Relaxed point defects in AlNb3P6O24 (R3)

Each is one defect in a periodic cell, named by the atoms that it adds and removes. Nearby atoms may have rearranged, and its site needn't be the most stable one. Unless it was free, the lattice is the bulk crystal's, which may come from another functional.

F in place of one O atom (Al3FNb9O71P18, charge -1), loosely relaxed in r2SCAN:
102
Lattice="0 4.9633 -7.3505 0 9.9267 7.3505 12.8951 7.445 0" pbc="T T T"
O 0.552 6.433 -6.238
Nb 4.286 7.393 -6.204
O 11.476 12.05 -6.209
O 4.914 8.992 -5.251
O 2.672 7.199 -5.102
P 5.534 10.395 -5.057
P 10.548 12.288 -5.071
P 1.126 7.085 -5.031
O 0.575 8.514 -4.908
O 7.053 10.187 -4.882
O 9.713 11.016 -4.808
O 0.621 3.584 -3.813
O 11.274 12.613 -3.756
O 0.847 6.34 -3.72
Nb 8.587 9.852 -3.688
O 4.974 10.897 -3.724
O 1.674 9.783 -2.676
O 7.384 8.722 -2.603
O 3.749 3.994 -2.504
O 8.067 11.412 -2.537
Nb 4.319 12.358 -2.521
Nb 12.841 12.434 -2.541
O 12.14 16.087 -2.491
O 10.103 9.552 -2.417
O 7.854 6.537 -1.551
O 11.931 11.012 -1.556
O 1.614 4.816 -1.514
O 5.96 12.201 -1.483
O 3.608 13.862 -1.482
P 2.452 9.796 -1.366
O 3.415 11.017 -1.438
O 12.108 13.869 -1.441
P 7.168 7.893 -1.316
P 7.51 12.189 -1.323
O 8.023 13.581 -1.305
P 11.561 15.318 -1.298
O 10.082 15.435 -1.343
P 3.132 4.643 -1.247
P 11.069 9.766 -1.235
P 11.762 19.624 -1.222
O 3.192 8.532 -1.114
O 7.644 16.171 -1.054
O 3.793 5.943 -0.994
O 5.715 7.759 -1.049
O 11.905 8.558 -1.04
O 7.952 8.577 -0.204
O 1.489 10.142 -0.212
Al 8.692 14.924 -0.165
O 3.227 3.645 -0.083
O 5.745 17.524 -0.14
Al 4.233 7.445 0.015
O 10.254 10.155 0.004
O 7.781 11.386 -0.043
Al 0.071 14.898 0.016
O 3.66 15.777 0.049
O 12.216 15.865 -0.015
O 11.857 18.64 -0.044
F 9.875 13.747 0.409
O 7.184 14.59 1.037
O 2.744 7.104 1.112
O 4.657 8.936 1.109
Nb 0.004 9.948 1.084
Nb 8.61 9.956 1.123
O 1.161 13.782 1.082
O 9.251 16.258 1.086
O 5.296 6.345 1.15
O 9.554 8.467 2.051
O 6.903 9.614 2.058
O 0.621 11.525 2.095
O 1.154 8.76 2.156
O 5.45 16.087 2.15
O 11.323 17.136 2.23
P 1.925 7.431 2.307
P 5.393 9.48 2.283
P 1.26 12.914 2.286
P 6.357 14.821 2.252
P 9.811 16.826 2.336
O 9.133 11.26 2.426
O 0.846 6.351 2.488
O 5.356 13.656 2.467
O 4.883 10.906 2.576
O 2.745 12.654 2.598
P 9.538 12.817 2.618
O 11.142 12.613 2.695
O 9.133 18.182 2.65
O 2.722 7.537 3.61
O 5.226 8.665 3.569
Nb 12.813 12.475 3.601
O 7.147 14.968 3.55
O 9.667 15.926 3.563
Nb 4.373 12.442 3.664
O 9.222 13.176 4.159
O 6.027 12.287 4.762
O 3.449 11.188 4.936
O 12.228 13.922 4.866
Nb 8.631 14.86 4.931
O 10.25 14.961 6.028
P 2.998 10.304 6.109
P 6.784 12.387 6.1
O 7.539 13.731 6.12
O 1.518 10.272 6.217
O 12.547 15.904 6.316

F in place of one O atom (Al3FNb9O71P18, atomic moments summing to 0.9 μB), loosely relaxed in r2SCAN:
102
Lattice="0 4.9633 -7.3505 0 9.9267 7.3505 12.8951 7.445 0" pbc="T T T"
Al 0.026 4.981 -7.321
O 11.392 12.111 -6.267
O 0.51 6.43 -6.181
Nb 4.327 7.451 -6.246
O 2.739 7.08 -5.171
O 4.897 9.01 -5.204
P 10.553 12.349 -5.065
P 1.202 6.993 -4.994
P 5.516 10.417 -5.048
O 7.022 10.218 -4.816
O 9.668 11.117 -4.816
O 0.725 8.43 -4.738
O 4.927 10.975 -3.754
O 11.352 12.605 -3.783
O 0.636 3.511 -3.714
O 0.989 6.212 -3.696
Nb 8.6 9.914 -3.698
Nb 0.075 9.919 -3.64
O 7.518 8.643 -2.57
O 3.644 3.983 -2.517
O 10.177 9.569 -2.52
O 1.635 9.769 -2.455
O 8.081 11.433 -2.5
Nb 4.303 12.411 -2.515
Nb 12.867 12.405 -2.513
O 11.85 16.117 -2.492
O 7.789 6.422 -1.498
O 11.897 11.051 -1.501
O 5.997 12.367 -1.522
O 12.129 13.875 -1.459
O 1.581 4.815 -1.411
O 3.48 11.027 -1.394
O 3.577 13.874 -1.442
P 7.163 7.832 -1.321
P 11.06 9.77 -1.274
P 7.503 12.152 -1.271
P 11.781 19.607 -1.286
P 3.11 4.671 -1.244
P 2.525 9.831 -1.202
P 11.543 15.287 -1.244
O 5.703 7.752 -1.114
O 11.922 8.588 -1.055
O 7.471 16.039 -1.134
O 3.779 5.974 -1.029
O 3.233 8.544 -1.037
O 8.22 13.441 -1.046
O 10.079 15.217 -0.982
O 3.276 3.699 -0.065
O 7.925 8.406 -0.122
O 10.148 10.113 -0.088
O 7.593 11.218 -0.062
Al 8.477 14.992 -0.112
O 3.793 15.883 -0.088
O 12.333 15.864 -0.063
O 5.872 17.708 -0.137
O 11.925 18.612 -0.124
Al 4.263 7.436 0.029
O 1.632 10.208 -0.013
O 5.318 6.311 1.106
O 4.754 8.93 1.088
Nb 8.538 9.849 1.068
Nb 0.007 9.934 1.102
O 1.006 13.753 1.141
O 7.135 14.482 1.081
O 2.796 7.153 1.17
F 9.676 13.546 1.186
O 9.061 16.219 1.155
O 9.61 8.591 2.149
O 5.504 16.136 2.088
O 11.228 17.092 2.11
O 1.063 8.689 2.189
O 6.926 9.625 2.151
O 0.502 11.498 2.176
P 1.931 7.418 2.346
P 5.394 9.522 2.289
O 9.111 11.407 2.258
P 1.174 12.875 2.323
P 6.284 14.819 2.266
P 9.71 16.94 2.289
O 9.119 18.339 2.447
O 0.951 6.25 2.516
O 4.881 10.956 2.505
O 11.366 12.481 2.47
O 2.676 12.609 2.526
P 9.882 12.667 2.476
O 5.235 13.719 2.484
O 5.153 8.756 3.587
Nb 4.263 12.438 3.628
O 9.369 13.455 3.63
O 7.083 14.966 3.56
O 9.533 16.208 3.626
O 2.683 7.591 3.667
O 3.333 11.139 4.831
O 5.9 12.284 4.761
O 12.261 13.945 4.78
Nb 8.624 14.944 4.845
O 7.749 13.526 5.868
O 10.251 14.854 5.912
P 6.751 12.367 6.028
P 2.99 10.326 6.094
O 1.529 10.297 6.329
O 12.489 15.927 6.28
